Relaxed structures: amorphous Hf0.5Si0.5O1.45N0.36 on GaN

The learned potential PET-MAD made the insulator by melting and quenching. DFT then relaxed each cell, the stacks only partly.

A periodic stack with two interfaces, and hydrogen caps where the channel is cut (Ga120H18Hf20N136O65Si20), relaxed in r2SCAN:
379
Lattice="9.5674 5.5237 0 -9.5674 5.5237 0 0 0 46.933" pbc="T T T"
Ga -3.136 5.407 0.04
Ga 1.622 8.253 0.032
Ga 1.567 2.728 0.118
Ga 6.37 5.539 0.244
Ga 0.044 0.033 0.316
N -3.184 1.867 0.538
N 1.601 4.63 0.498
N -7.912 4.622 0.578
N 4.808 4.555 0.604
N -3.228 7.311 0.593
N -0.006 7.407 0.647
N -1.584 10.124 0.603
N -0.049 1.856 0.722
N 3.194 1.863 0.723
N -4.769 4.575 0.73
N -1.47 4.611 0.701
N 3.245 7.358 0.668
Ga 1.582 4.624 2.517
Ga -3.189 1.878 2.573
Ga -0.012 1.866 2.645
Ga -7.938 4.593 2.595
Ga -4.781 4.598 2.617
Ga -1.568 4.607 2.586
Ga 4.763 4.586 2.6
Ga -3.204 7.347 2.567
Ga -6.373 7.365 2.623
Ga 0 7.354 2.573
Ga 3.205 7.364 2.58
Ga -1.595 10.109 2.64
N 0 0 3.237
N -4.784 2.762 3.237
N -1.595 2.762 3.237
N 1.595 2.762 3.237
N 4.784 2.762 3.237
N -6.378 5.524 3.237
N -3.189 5.524 3.237
N 0 5.524 3.237
N 3.189 5.524 3.237
N 6.378 5.524 3.237
N -1.595 8.286 3.237
N 1.595 8.286 3.237
Ga 0 0 5.194
Ga -4.784 2.762 5.194
Ga -1.595 2.762 5.194
Ga 1.595 2.762 5.194
Ga 4.784 2.762 5.194
Ga -6.378 5.524 5.194
Ga -3.189 5.524 5.194
Ga 0 5.524 5.194
Ga 3.189 5.524 5.194
Ga 6.378 5.524 5.194
Ga -1.595 8.286 5.194
Ga 1.595 8.286 5.194
N -3.189 1.841 5.835
N 0 1.841 5.835
N 3.189 1.841 5.835
N -7.973 4.603 5.835
N -4.784 4.603 5.835
N -1.595 4.603 5.835
N 1.595 4.603 5.835
N 4.784 4.603 5.835
N 7.973 4.603 5.835
N -3.189 7.365 5.835
N 0 7.365 5.835
N 3.189 7.365 5.835
Ga -3.189 1.841 7.791
Ga 0 1.841 7.791
Ga 3.189 1.841 7.791
Ga -7.973 4.603 7.791
Ga -4.784 4.603 7.791
Ga -1.595 4.603 7.791
Ga 1.595 4.603 7.791
Ga 4.784 4.603 7.791
Ga 7.973 4.603 7.791
Ga -3.189 7.365 7.791
Ga 0 7.365 7.791
Ga 3.189 7.365 7.791
N 0 0 8.432
N -4.784 2.762 8.432
N -1.595 2.762 8.432
N 1.595 2.762 8.432
N 4.784 2.762 8.432
N -6.378 5.524 8.432
N -3.189 5.524 8.432
N 0 5.524 8.432
N 3.189 5.524 8.432
N 6.378 5.524 8.432
N -1.595 8.286 8.432
N 1.595 8.286 8.432
Ga 0 0 10.389
Ga -4.784 2.762 10.389
Ga -1.595 2.762 10.389
Ga 1.595 2.762 10.389
Ga 4.784 2.762 10.389
Ga -6.378 5.524 10.389
Ga -3.189 5.524 10.389
Ga 0 5.524 10.389
Ga 3.189 5.524 10.389
Ga 6.378 5.524 10.389
Ga -1.595 8.286 10.389
Ga 1.595 8.286 10.389
N -3.189 1.841 11.029
N 0 1.841 11.029
N 3.189 1.841 11.029
N -7.973 4.603 11.029
N -4.784 4.603 11.029
N -1.595 4.603 11.029
N 1.595 4.603 11.029
N 4.784 4.603 11.029
N 7.973 4.603 11.029
N -3.189 7.365 11.029
N 0 7.365 11.029
N 3.189 7.365 11.029
H -3.189 1.841 12.049
H 0 1.841 12.049
H 3.189 1.841 12.049
H -7.973 4.603 12.049
H -1.595 4.603 12.049
H 4.784 4.603 12.049
H -3.189 7.365 12.049
H 0 7.365 12.049
H 3.189 7.365 12.049
H -3.189 1.841 16.009
H 0 1.841 16.009
H 3.189 1.841 16.009
H -7.973 4.603 16.009
H -1.595 4.603 16.009
H 4.784 4.603 16.009
H -3.189 7.365 16.009
H 0 7.365 16.009
H 3.189 7.365 16.009
N -3.189 1.841 17.029
N 0 1.841 17.029
N 3.189 1.841 17.029
N -7.973 4.603 17.029
N -4.784 4.603 17.029
N -1.595 4.603 17.029
N 1.595 4.603 17.029
N 4.784 4.603 17.029
N 7.973 4.603 17.029
N -3.189 7.365 17.029
N 0 7.365 17.029
N 3.189 7.365 17.029
Ga 0 0 17.669
Ga -4.784 2.762 17.669
Ga -1.595 2.762 17.669
Ga 1.595 2.762 17.669
Ga 4.784 2.762 17.669
Ga -6.378 5.524 17.669
Ga -3.189 5.524 17.669
Ga 0 5.524 17.669
Ga 3.189 5.524 17.669
Ga 6.378 5.524 17.669
Ga -1.595 8.286 17.669
Ga 1.595 8.286 17.669
N 0 0 19.626
N -4.784 2.762 19.626
N -1.595 2.762 19.626
N 1.595 2.762 19.626
N 4.784 2.762 19.626
N -6.378 5.524 19.626
N -3.189 5.524 19.626
N 0 5.524 19.626
N 3.189 5.524 19.626
N 6.378 5.524 19.626
N -1.595 8.286 19.626
N 1.595 8.286 19.626
Ga -3.189 1.841 20.266
Ga 0 1.841 20.266
Ga 3.189 1.841 20.266
Ga -7.973 4.603 20.266
Ga -4.784 4.603 20.266
Ga -1.595 4.603 20.266
Ga 1.595 4.603 20.266
Ga 4.784 4.603 20.266
Ga 7.973 4.603 20.266
Ga -3.189 7.365 20.266
Ga 0 7.365 20.266
Ga 3.189 7.365 20.266
N -3.189 1.841 22.223
N 0 1.841 22.223
N 3.189 1.841 22.223
N -7.973 4.603 22.223
N -4.784 4.603 22.223
N -1.595 4.603 22.223
N 1.595 4.603 22.223
N 4.784 4.603 22.223
N 7.973 4.603 22.223
N -3.189 7.365 22.223
N 0 7.365 22.223
N 3.189 7.365 22.223
Ga 0 0 22.863
Ga -4.784 2.762 22.863
Ga -1.595 2.762 22.863
Ga 1.595 2.762 22.863
Ga 4.784 2.762 22.863
Ga -6.378 5.524 22.863
Ga -3.189 5.524 22.863
Ga 0 5.524 22.863
Ga 3.189 5.524 22.863
Ga 6.378 5.524 22.863
Ga -1.595 8.286 22.863
Ga 1.595 8.286 22.863
N 0 0 24.82
N -4.784 2.762 24.82
N -1.595 2.762 24.82
N 1.595 2.762 24.82
N 4.784 2.762 24.82
N -6.378 5.524 24.82
N -3.189 5.524 24.82
N 0 5.524 24.82
N 3.189 5.524 24.82
N 6.378 5.524 24.82
N -1.595 8.286 24.82
N 1.595 8.286 24.82
Ga 0.016 1.833 25.446
Ga -7.974 4.606 25.44
Ga 7.97 4.601 25.442
Ga -0.008 7.368 25.433
Ga 3.191 1.846 25.457
Ga -4.78 4.594 25.477
Ga -1.599 4.625 25.464
Ga 1.603 4.613 25.52
Ga 4.772 4.609 25.498
Ga -3.197 7.367 25.497
Ga 3.202 7.354 25.5
Ga 6.349 7.359 25.469
N -1.612 10.11 27.348
N -0.008 1.832 27.415
N 3.166 1.849 27.37
N -4.78 4.59 27.398
N 4.75 4.639 27.426
N -0.034 7.37 27.352
N 1.582 10.131 27.363
N -1.611 4.615 27.462
N 1.581 4.627 27.51
N -3.2 7.366 27.47
N 3.194 7.351 27.452
N 6.329 7.386 27.452
Ga -1.615 2.749 27.772
Ga -6.372 5.527 27.941
Ga 1.579 8.291 27.911
Ga -1.607 8.299 27.987
Ga 1.6 2.763 28.081
Ga 4.749 2.785 28.101
Ga 6.368 5.505 28.079
Ga -0.025 5.558 28.098
Ga -0.035 11.001 28.062
Ga -4.827 2.797 28.221
Ga -3.233 5.529 28.155
Ga 3.198 5.531 28.23
O 1.382 8.015 29.747
O 4.476 2.932 29.835
O -6.437 5.454 29.779
O 1.565 2.611 29.916
O -3.469 5.407 29.94
N 6.686 5.399 29.875
O -0.301 5.972 29.875
N -0.054 10.864 29.92
O -1.254 8.455 30
O 3.162 5.629 30.14
N 4.523 8.397 30.115
Si 0.009 7.424 30.455
Si -1.484 10.184 30.527
Hf -8.008 6.295 30.794
Hf -4.927 4.76 31.017
Hf 2.99 7.555 31.121
Hf 3.217 3.554 31.247
Hf 5.805 5.848 31.684
O -6.562 7.183 31.921
O 0.615 7.441 31.99
O 2.649 9.481 32.017
N 7.649 4.624 32.166
O 4.907 4.196 32.337
O 0.58 0.749 32.521
O 4.169 6.898 32.541
O 1.976 3.813 32.786
O -4.42 4.586 32.998
O 6.689 6.885 33.122
O -4.291 7.149 33.294
O -1.478 7.707 33.429
Hf -3.143 8.734 33.425
Si 0.108 7.878 33.552
Hf 1.71 2.112 33.72
Si -7.184 4.255 33.692
Hf 8.519 5.897 33.709
O -0.552 2.345 33.975
Si -4.898 5.829 34.024
N 0.697 9.402 34.057
N -6.608 5.788 34.158
Hf 5.079 7.842 34.254
O 3.288 8.687 34.49
O 0.642 6.865 34.698
O -0.629 4.631 34.807
O 6.984 4.815 34.801
O -2.942 3.283 34.974
Si -1.348 3.225 35.121
O 0.151 0.465 35.494
O -4.13 5.768 35.501
O -3.37 8.221 35.544
O 1.978 2.662 35.601
Si -0.147 5.85 35.698
O 4.771 6.594 35.725
O -1.539 6.542 36.197
Si 6.741 4.109 36.273
Si -3.128 6.749 36.297
Hf 0.517 9.66 36.323
N -1.013 2.624 36.673
Hf 0.865 1.801 36.905
O -1.357 9.47 36.901
O 0.792 5.533 36.954
N 5.462 4.517 37.323
Si 4.903 6.173 37.28
O -8.24 5.464 37.712
N 1.316 8.495 37.787
N -3.43 7.098 37.955
O 3.512 6.256 38.206
N 5.902 7.221 38.188
O -2.208 4.688 38.283
Hf -1.918 2.789 38.43
O 2.743 2.379 38.498
Hf 4.742 2.977 38.525
Hf 1.259 6.715 38.497
O 0.144 2.29 39.004
Si -2.298 6.164 38.959
O -0.776 6.695 39.22
Hf 1.9 9.808 39.392
O -5.613 4.318 39.527
Si 1.631 2.097 39.715
Hf 4.545 7.484 39.745
N 2.342 7.706 40.15
O -3.293 5.917 40.275
O -7.815 6.138 40.304
O -3.534 3.261 40.369
O 5.15 3.485 40.351
Si -4.324 4.683 40.544
O 1.898 3.345 40.724
O 5.209 6.037 40.935
O 0.388 9.307 41.139
Si 5.677 4.589 41.43
O 7.294 4.345 41.609
O 0.753 5.583 41.637
Hf 1.299 7.47 41.777
Si 1.256 4.089 42.003
O -5.005 4.944 42.002
Si -0.816 9.567 42.226
N -0.007 3.18 42.664
O 2.903 7.533 42.926
O -0.715 8.008 42.935
O 5.074 4.388 42.956
O 2.339 1.435 43.145
O -3.027 3.401 43.125
O 2.443 4.291 43.116
O -0.404 10.771 43.244
O -2.618 6.066 43.52
Hf 0.377 1.519 43.671
Hf -4.311 4.692 43.811
Hf -1.411 4.133 43.879
Si 3.797 4.501 43.928
Si -1.442 7.047 44.159
Si -6.489 7.163 44.549
Si 3.146 7.424 44.499
O 3.915 3.098 44.935
N -0.478 5.83 44.894
N 3.658 5.829 44.996
O 4.324 8.491 45
O -0.955 2.468 45.072
O -1.981 8.228 45.143
N -5.549 5.941 45.182
O 1.769 7.934 45.198
O 1.63 1.864 45.394
O -2.974 4.286 45.527
Ga -0.026 5.618 46.699
Ga -4.783 2.836 46.836
Ga -1.604 2.853 46.794
Ga 3.233 5.554 46.829
Ga -6.24 5.556 46.895
Ga -4.824 8.228 46.895
Ga -1.617 8.237 46.911

A periodic stack with two interfaces, and hydrogen caps where the channel is cut (Ga120H18Hf20N136O65Si20), relaxed in r2SCAN:
379
Lattice="9.5674 5.5237 0 -9.5674 5.5237 0 0 0 46.2341" pbc="T T T"
Ga 4.796 2.781 -0.002
Ga 3.177 5.5 -0.004
Ga 1.617 2.741 0.132
Ga -3.154 5.527 0.072
Ga 0.002 0.043 0.175
N -0.002 7.342 0.52
N 4.802 4.623 0.625
N -3.171 7.39 0.641
N 3.186 7.359 0.584
N -1.591 10.106 0.621
N 1.604 10.105 0.609
N -0.023 1.886 0.7
N -4.754 4.609 0.667
N -1.595 4.586 0.68
N 1.602 4.598 0.672
N -6.331 7.344 0.665
N 6.378 7.358 0.684
Ga 0.002 7.361 2.528
Ga -3.189 1.841 2.596
Ga -0.011 1.859 2.629
Ga -4.779 4.603 2.598
Ga -1.591 4.598 2.597
Ga 1.593 4.61 2.599
Ga 4.786 4.61 2.573
Ga -6.364 7.358 2.601
Ga -3.186 7.371 2.591
Ga 3.187 7.365 2.554
Ga -1.606 10.119 2.588
Ga 1.605 10.114 2.574
N 0 0 3.237
N -4.784 2.762 3.237
N -1.595 2.762 3.237
N 1.595 2.762 3.237
N 4.784 2.762 3.237
N -6.378 5.524 3.237
N -3.189 5.524 3.237
N 0 5.524 3.237
N 3.189 5.524 3.237
N 6.378 5.524 3.237
N -1.595 8.286 3.237
N 1.595 8.286 3.237
Ga 0 0 5.194
Ga -4.784 2.762 5.194
Ga -1.595 2.762 5.194
Ga 1.595 2.762 5.194
Ga 4.784 2.762 5.194
Ga -6.378 5.524 5.194
Ga -3.189 5.524 5.194
Ga 0 5.524 5.194
Ga 3.189 5.524 5.194
Ga 6.378 5.524 5.194
Ga -1.595 8.286 5.194
Ga 1.595 8.286 5.194
N -3.189 1.841 5.834
N 0 1.841 5.834
N 3.189 1.841 5.834
N -7.973 4.603 5.834
N -4.784 4.603 5.834
N -1.595 4.603 5.834
N 1.595 4.603 5.834
N 4.784 4.603 5.834
N 7.973 4.603 5.834
N -3.189 7.365 5.834
N 0 7.365 5.834
N 3.189 7.365 5.834
Ga -3.189 1.841 7.791
Ga 0 1.841 7.791
Ga 3.189 1.841 7.791
Ga -7.973 4.603 7.791
Ga -4.784 4.603 7.791
Ga -1.595 4.603 7.791
Ga 1.595 4.603 7.791
Ga 4.784 4.603 7.791
Ga 7.973 4.603 7.791
Ga -3.189 7.365 7.791
Ga 0 7.365 7.791
Ga 3.189 7.365 7.791
N 0 0 8.432
N -4.784 2.762 8.432
N -1.595 2.762 8.432
N 1.595 2.762 8.432
N 4.784 2.762 8.432
N -6.378 5.524 8.432
N -3.189 5.524 8.432
N 0 5.524 8.432
N 3.189 5.524 8.432
N 6.378 5.524 8.432
N -1.595 8.286 8.432
N 1.595 8.286 8.432
Ga 0 0 10.389
Ga -4.784 2.762 10.389
Ga -1.595 2.762 10.389
Ga 1.595 2.762 10.389
Ga 4.784 2.762 10.389
Ga -6.378 5.524 10.389
Ga -3.189 5.524 10.389
Ga 0 5.524 10.389
Ga 3.189 5.524 10.389
Ga 6.378 5.524 10.389
Ga -1.595 8.286 10.389
Ga 1.595 8.286 10.389
N -3.189 1.841 11.029
N 0 1.841 11.029
N 3.189 1.841 11.029
N -7.973 4.603 11.029
N -4.784 4.603 11.029
N -1.595 4.603 11.029
N 1.595 4.603 11.029
N 4.784 4.603 11.029
N 7.973 4.603 11.029
N -3.189 7.365 11.029
N 0 7.365 11.029
N 3.189 7.365 11.029
H -3.189 1.841 12.049
H 0 1.841 12.049
H 3.189 1.841 12.049
H -7.973 4.603 12.049
H -1.595 4.603 12.049
H 4.784 4.603 12.049
H -3.189 7.365 12.049
H 0 7.365 12.049
H 3.189 7.365 12.049
H -3.189 1.841 16.009
H 0 1.841 16.009
H 3.189 1.841 16.009
H -7.973 4.603 16.009
H -1.595 4.603 16.009
H 4.784 4.603 16.009
H -3.189 7.365 16.009
H 0 7.365 16.009
H 3.189 7.365 16.009
N -3.189 1.841 17.029
N 0 1.841 17.029
N 3.189 1.841 17.029
N -7.973 4.603 17.029
N -4.784 4.603 17.029
N -1.595 4.603 17.029
N 1.595 4.603 17.029
N 4.784 4.603 17.029
N 7.973 4.603 17.029
N -3.189 7.365 17.029
N 0 7.365 17.029
N 3.189 7.365 17.029
Ga 0 0 17.669
Ga -4.784 2.762 17.669
Ga -1.595 2.762 17.669
Ga 1.595 2.762 17.669
Ga 4.784 2.762 17.669
Ga -6.378 5.524 17.669
Ga -3.189 5.524 17.669
Ga 0 5.524 17.669
Ga 3.189 5.524 17.669
Ga 6.378 5.524 17.669
Ga -1.595 8.286 17.669
Ga 1.595 8.286 17.669
N 0 0 19.626
N -4.784 2.762 19.626
N -1.595 2.762 19.626
N 1.595 2.762 19.626
N 4.784 2.762 19.626
N -6.378 5.524 19.626
N -3.189 5.524 19.626
N 0 5.524 19.626
N 3.189 5.524 19.626
N 6.378 5.524 19.626
N -1.595 8.286 19.626
N 1.595 8.286 19.626
Ga -3.189 1.841 20.266
Ga 0 1.841 20.266
Ga 3.189 1.841 20.266
Ga -7.973 4.603 20.266
Ga -4.784 4.603 20.266
Ga -1.595 4.603 20.266
Ga 1.595 4.603 20.266
Ga 4.784 4.603 20.266
Ga 7.973 4.603 20.266
Ga -3.189 7.365 20.266
Ga 0 7.365 20.266
Ga 3.189 7.365 20.266
N -3.189 1.841 22.223
N 0 1.841 22.223
N 3.189 1.841 22.223
N -7.973 4.603 22.223
N -4.784 4.603 22.223
N -1.595 4.603 22.223
N 1.595 4.603 22.223
N 4.784 4.603 22.223
N 7.973 4.603 22.223
N -3.189 7.365 22.223
N 0 7.365 22.223
N 3.189 7.365 22.223
Ga 0 0 22.863
Ga -4.784 2.762 22.863
Ga -1.595 2.762 22.863
Ga 1.595 2.762 22.863
Ga 4.784 2.762 22.863
Ga -6.378 5.524 22.863
Ga -3.189 5.524 22.863
Ga 0 5.524 22.863
Ga 3.189 5.524 22.863
Ga 6.378 5.524 22.863
Ga -1.595 8.286 22.863
Ga 1.595 8.286 22.863
N 0 0 24.82
N -4.784 2.762 24.82
N -1.595 2.762 24.82
N 1.595 2.762 24.82
N 4.784 2.762 24.82
N -6.378 5.524 24.82
N -3.189 5.524 24.82
N 0 5.524 24.82
N 3.189 5.524 24.82
N 6.378 5.524 24.82
N -1.595 8.286 24.82
N 1.595 8.286 24.82
Ga -4.793 4.622 25.443
Ga -1.592 4.603 25.439
Ga 4.782 4.61 25.444
Ga 3.175 7.349 25.422
Ga -0.002 1.843 25.464
Ga 3.181 1.844 25.46
Ga -7.973 4.609 25.504
Ga 1.6 4.605 25.494
Ga 6.4 7.345 25.471
Ga -3.182 7.377 25.481
Ga -0.007 7.369 25.457
Ga -1.592 10.121 25.476
N 4.77 4.615 27.346
N 3.162 1.846 27.394
N -0.044 1.862 27.398
N -4.82 4.611 27.45
N -1.617 4.614 27.363
N 3.198 7.349 27.36
N -0.01 7.375 27.377
N -1.577 10.111 27.396
N -7.964 4.627 27.509
N 1.594 4.628 27.47
N 6.393 7.335 27.522
N -3.2 7.381 27.471
Ga 4.771 8.266 27.771
Ga 4.751 2.797 27.945
Ga -3.203 5.531 28.031
Ga -0.023 5.552 27.992
Ga -0.033 0.028 28.063
Ga -1.589 2.809 28.064
Ga 1.534 2.771 28.106
Ga 3.213 5.541 28.116
Ga -6.386 5.574 28.137
Ga -1.571 8.292 28.136
Ga 1.593 8.265 28.056
Ga 6.383 5.412 28.153
O 4.292 2.949 29.842
O -3.116 5.268 29.839
O -0.391 5.59 29.839
O 1.864 7.802 29.754
N 1.479 2.486 29.949
N 6.332 4.77 29.906
O 3.66 5.472 29.883
O 9.235 5.708 29.881
O -1.229 8.281 29.936
O -1.434 3.194 29.95
O -6.12 6.003 30.007
Si 2.986 2.048 30.459
Si 4.786 4.486 30.487
Si -1.702 4.771 30.458
Hf -1.435 9.971 31.035
Hf 0.6 7.131 31.059
Hf -0.181 1.876 31.198
O 7.473 6.594 31.791
O 0.268 8.979 31.906
O 3.279 2.001 32.035
O -1.69 5.023 32.019
O 4.85 4.346 32.108
Hf -5.478 5.524 32.132
N 1.631 6.249 32.366
N 0.699 0.453 32.603
O -4.293 3.908 32.703
O 0.285 2.935 32.8
O -2.139 9.787 32.944
N -6.816 4.149 32.974
Hf 6.136 5.858 33.023
Si 1.043 9.881 33.073
O 4.155 7.062 33.233
N -4.391 6.522 33.474
Si 4.037 8.696 33.545
Si 2.671 6.118 33.622
Hf -2.66 5.389 33.733
Si 0.758 1.714 33.757
Hf 4.248 2.938 33.857
O 3.245 4.688 34.108
O -1.591 6.959 34.254
O 0.279 9.477 34.45
O 2.261 1.924 34.455
O 6.57 6.594 34.72
Hf -1.583 8.789 34.77
O 5.898 3.68 34.936
O 2.209 7.058 34.889
O -0.168 1.564 35.058
O -5.304 3.522 35.109
O -2.28 4.015 35.069
Hf -1.859 2.233 35.738
O 4.02 2.514 35.968
Si 2.584 1.743 36.094
O -6.793 5.665 36.333
Si -5.913 4.252 36.414
Si 1.889 7.105 36.469
O 0.263 6.956 36.7
N -1.866 8.569 36.933
O 1.635 2.621 37.031
Hf 5.505 3.47 37.098
N 2.506 8.645 37.085
O -4.578 4.716 37.21
O 2.537 5.808 37.16
O 5.512 5.448 37.401
O -2.115 5.751 37.456
O -2.032 1.553 37.558
Si -1.128 7.056 37.558
Si -3.632 5.709 38.111
Hf 1.979 4.235 38.217
O -4.151 7.239 38.187
Si 6.604 6.067 38.41
Si 1.758 9.473 38.384
N 0.293 10.084 38.4
Si -1.11 9.24 38.512
O 3.91 3.794 38.752
O 7.233 4.659 39.017
O 0.619 5.291 39.188
N -0.949 7.639 39.167
O -6.695 4.202 39.476
O -3.686 5.042 39.589
O 6.248 6.887 39.785
O 1.74 2.984 39.919
O -0.835 2.136 40.29
Hf 3.83 2.95 40.576
Hf -5.268 4.791 40.727
Hf -0.181 6.338 40.695
Si 0.435 2.922 40.913
Si -2.203 1.539 40.961
O -5.938 6.568 41.007
N -0.025 4.347 41.73
O 7.704 5.678 41.714
O 1.144 7.401 41.686
O -4.057 8.7 41.846
O 3.11 4.202 41.948
O -1.833 6.375 42.023
O -2.672 2.601 42.143
O 1.117 2.124 42.181
O 3.211 9.094 42.285
O -4.258 4.911 42.52
O 5.015 6.536 42.493
N 0.686 10.005 42.567
Si 1.605 8.591 42.713
Hf -1.647 4.497 43.18
Hf 4.721 4.741 43.184
Hf -3.194 7.321 43.215
Hf -1.237 10.309 43.334
Hf 1.498 4.082 43.366
Hf -7.981 6.132 43.425
Si -5.348 4.158 43.546
Si 6.098 7.35 43.548
O 1.665 8.069 44.249
O -1.775 8.497 44.158
N -0.053 4.934 44.347
N -6.294 5.335 44.325
N 6.488 5.739 44.281
O -2.007 2.785 44.386
N -4.603 2.896 44.358
O 3.089 5.075 44.392
O -4.524 8.422 44.39
O 1.75 2.465 44.544
O -2.844 5.791 44.482
O -0.093 0.372 44.566
Ga -0.013 5.449 46.142
Ga 1.61 8.262 46.081
Ga -4.753 2.767 46.226
Ga -1.632 2.765 46.215
Ga -6.327 5.508 46.21
Ga 6.398 5.561 46.178
Ga -1.599 8.279 46.176
